Relaxed structures from a DFT study of Mn at the Σ13 (510)[001] symmetric tilt grain boundary in fcc Cu

They can include metastable forms and reference structures, such as a clean host or a free molecule. Learned potentials proposed many of the starting structures, and made any amorphous part.

A slab (Cu203Mn, net moment 4.4 μB), relaxed in r2SCAN with the first 36 atoms held:
204
Lattice="10.727 0 0 0 9.1162 0 0 0 36.42" pbc="T T F"
Cu 0.897 6.409 17.013
Cu 4.473 6.409 17.013
Cu 8.048 6.409 17.013
Cu 2.685 8.138 17.146
Cu 6.261 8.138 17.146
Cu 9.836 8.138 17.146
Cu 0.897 0.931 17.391
Cu 4.473 0.931 17.391
Cu 8.048 0.931 17.391
Cu 2.685 2.721 17.74
Cu 6.261 2.721 17.74
Cu 9.836 2.721 17.74
Cu 2.685 0.624 18.911
Cu 6.261 0.624 18.911
Cu 9.836 0.624 18.911
Cu 0.897 4.307 18.859
Cu 4.473 4.307 18.859
Cu 8.048 4.307 18.859
Cu 2.685 6.146 18.915
Cu 6.261 6.146 18.915
Cu 9.836 6.146 18.915
Cu 0.897 7.982 18.912
Cu 4.473 7.982 18.912
Cu 8.048 7.982 18.912
Cu 2.685 2.747 20.052
Cu 6.261 2.747 20.052
Cu 9.836 2.747 20.052
Cu 0.897 0.942 20.418
Cu 4.473 0.942 20.418
Cu 8.048 0.942 20.418
Cu 2.685 8.139 20.676
Cu 6.261 8.139 20.676
Cu 9.836 8.139 20.676
Cu 0.897 6.412 20.809
Cu 4.473 6.412 20.809
Cu 8.048 6.412 20.809
Cu 0.903 8.667 6.489
Cu 4.479 8.667 6.489
Cu 8.055 8.667 6.489
Cu 2.691 1.253 6.8
Cu 6.267 1.253 6.799
Cu 9.842 1.253 6.799
Cu 0.903 2.986 7.114
Cu 4.479 2.986 7.114
Cu 8.055 2.986 7.114
Cu 2.691 4.727 7.431
Cu 6.267 4.727 7.431
Cu 9.842 4.727 7.431
Cu 0.903 6.476 7.717
Cu 4.479 6.476 7.717
Cu 8.055 6.476 7.717
Cu 2.691 8.203 8.067
Cu 6.266 8.203 8.067
Cu 9.842 8.203 8.067
Cu 0.903 0.898 8.488
Cu 4.479 0.898 8.488
Cu 8.055 0.898 8.488
Cu 2.691 2.661 8.825
Cu 6.267 2.661 8.825
Cu 9.842 2.661 8.825
Cu 0.904 4.413 9.14
Cu 4.48 4.413 9.14
Cu 8.055 4.413 9.14
Cu 2.692 6.15 9.476
Cu 6.267 6.15 9.476
Cu 9.843 6.15 9.476
Cu 0.904 7.896 9.842
Cu 4.48 7.896 9.842
Cu 8.055 7.896 9.842
Cu 2.692 0.538 10.217
Cu 6.268 0.538 10.217
Cu 9.843 0.538 10.217
Cu 0.903 2.303 10.577
Cu 4.479 2.303 10.577
Cu 8.055 2.303 10.577
Cu 2.692 4.048 10.916
Cu 6.268 4.048 10.916
Cu 9.843 4.048 10.916
Cu 0.903 5.784 11.242
Cu 4.479 5.785 11.242
Cu 8.055 5.784 11.242
Cu 2.691 7.535 11.584
Cu 6.267 7.535 11.584
Cu 9.842 7.535 11.584
Cu 0.902 0.185 11.958
Cu 4.478 0.185 11.958
Cu 8.053 0.185 11.958
Cu 2.689 1.947 12.335
Cu 6.265 1.947 12.335
Cu 9.841 1.947 12.335
Cu 0.901 3.702 12.686
Cu 4.477 3.702 12.686
Cu 8.053 3.702 12.686
Cu 2.689 5.443 13.009
Cu 6.264 5.443 13.009
Cu 9.84 5.443 13.009
Cu 0.901 7.178 13.334
Cu 4.476 7.178 13.334
Cu 8.052 7.178 13.335
Cu 2.688 8.922 13.688
Cu 6.263 8.922 13.688
Cu 9.839 8.922 13.688
Cu 0.9 1.591 14.067
Cu 4.476 1.591 14.067
Cu 8.051 1.591 14.067
Cu 2.688 3.385 14.448
Cu 6.263 3.385 14.448
Cu 9.839 3.385 14.449
Cu 0.899 5.127 14.801
Cu 4.475 5.127 14.801
Cu 8.051 5.127 14.801
Cu 2.687 6.802 15.112
Cu 6.262 6.803 15.112
Cu 9.838 6.803 15.112
Cu 0.898 8.531 15.427
Cu 4.474 8.531 15.427
Cu 8.05 8.531 15.427
Cu 2.686 1.22 15.746
Cu 6.262 1.22 15.745
Cu 9.837 1.22 15.746
Cu 0.898 3.086 16.152
Cu 4.474 3.086 16.152
Cu 8.049 3.086 16.152
Cu 2.685 4.819 16.667
Cu 6.26 4.819 16.667
Cu 9.836 4.819 16.667
Cu 2.684 4.825 21.164
Cu 6.258 4.825 21.162
Cu 9.837 4.826 21.162
Cu 0.899 3.093 21.658
Cu 4.472 3.093 21.658
Cu 8.049 3.093 21.657
Cu 2.685 1.238 22.054
Cu 6.26 1.237 22.055
Cu 9.838 1.237 22.055
Cu 0.899 8.541 22.382
Cu 4.472 8.541 22.382
Cu 8.049 8.541 22.383
Cu 2.685 6.805 22.714
Cu 6.259 6.808 22.713
Cu 9.838 6.808 22.713
Cu 0.899 5.13 23.022
Cu 4.471 5.131 23.022
Cu 8.049 5.132 23.014
Cu 2.686 3.393 23.369
Cu 6.26 3.392 23.361
Cu 9.839 3.392 23.362
Cu 0.9 1.6 23.742
Cu 4.472 1.599 23.742
Cu 8.05 1.6 23.738
Cu 2.687 8.934 24.112
Cu 6.259 8.936 24.113
Cu 9.842 8.936 24.113
Cu 0.903 7.187 24.482
Cu 4.472 7.187 24.482
Cu 8.051 7.188 24.479
Cu 2.687 5.444 24.83
Cu 6.267 5.442 24.814
Cu 9.836 5.443 24.814
Cu 0.899 3.706 25.139
Cu 4.477 3.706 25.139
Cu 8.052 3.707 25.128
Cu 2.689 1.956 25.478
Cu 6.263 1.964 25.471
Cu 9.841 1.964 25.471
Cu 8.052 0.202 25.839
Cu 0.907 0.203 25.852
Cu 4.47 0.204 25.852
Cu 2.69 7.548 26.239
Cu 6.26 7.548 26.22
Cu 9.846 7.547 26.221
Cu 0.891 5.789 26.582
Cu 4.487 5.79 26.582
Cu 8.052 5.796 26.576
Cu 2.688 4.041 26.92
Cu 6.276 4.056 26.92
Cu 9.829 4.056 26.919
Cu 8.053 2.327 27.24
Cu 0.895 2.325 27.256
Cu 4.483 2.327 27.255
Cu 2.689 0.577 27.606
Cu 6.268 0.577 27.571
Cu 9.836 0.576 27.571
Cu 8.052 7.919 27.927
Cu 0.892 7.931 27.962
Cu 4.486 7.931 27.961
Cu 6.269 6.114 28.359
Cu 9.835 6.115 28.358
Mn 2.688 6.062 28.462
Cu 0.827 4.351 28.723
Cu 4.549 4.353 28.721
Cu 8.053 4.386 28.698
Cu 6.297 2.619 28.974
Cu 9.807 2.617 28.974
Cu 2.689 2.679 28.974
Cu 0.896 0.923 29.296
Cu 4.482 0.923 29.297
Cu 8.052 0.901 29.288
Cu 6.289 8.315 29.618
Cu 9.815 8.315 29.618
Cu 2.689 8.301 29.672
Cu 8.052 6.583 29.941
Cu 0.815 6.601 30.005
Cu 4.561 6.602 30.004
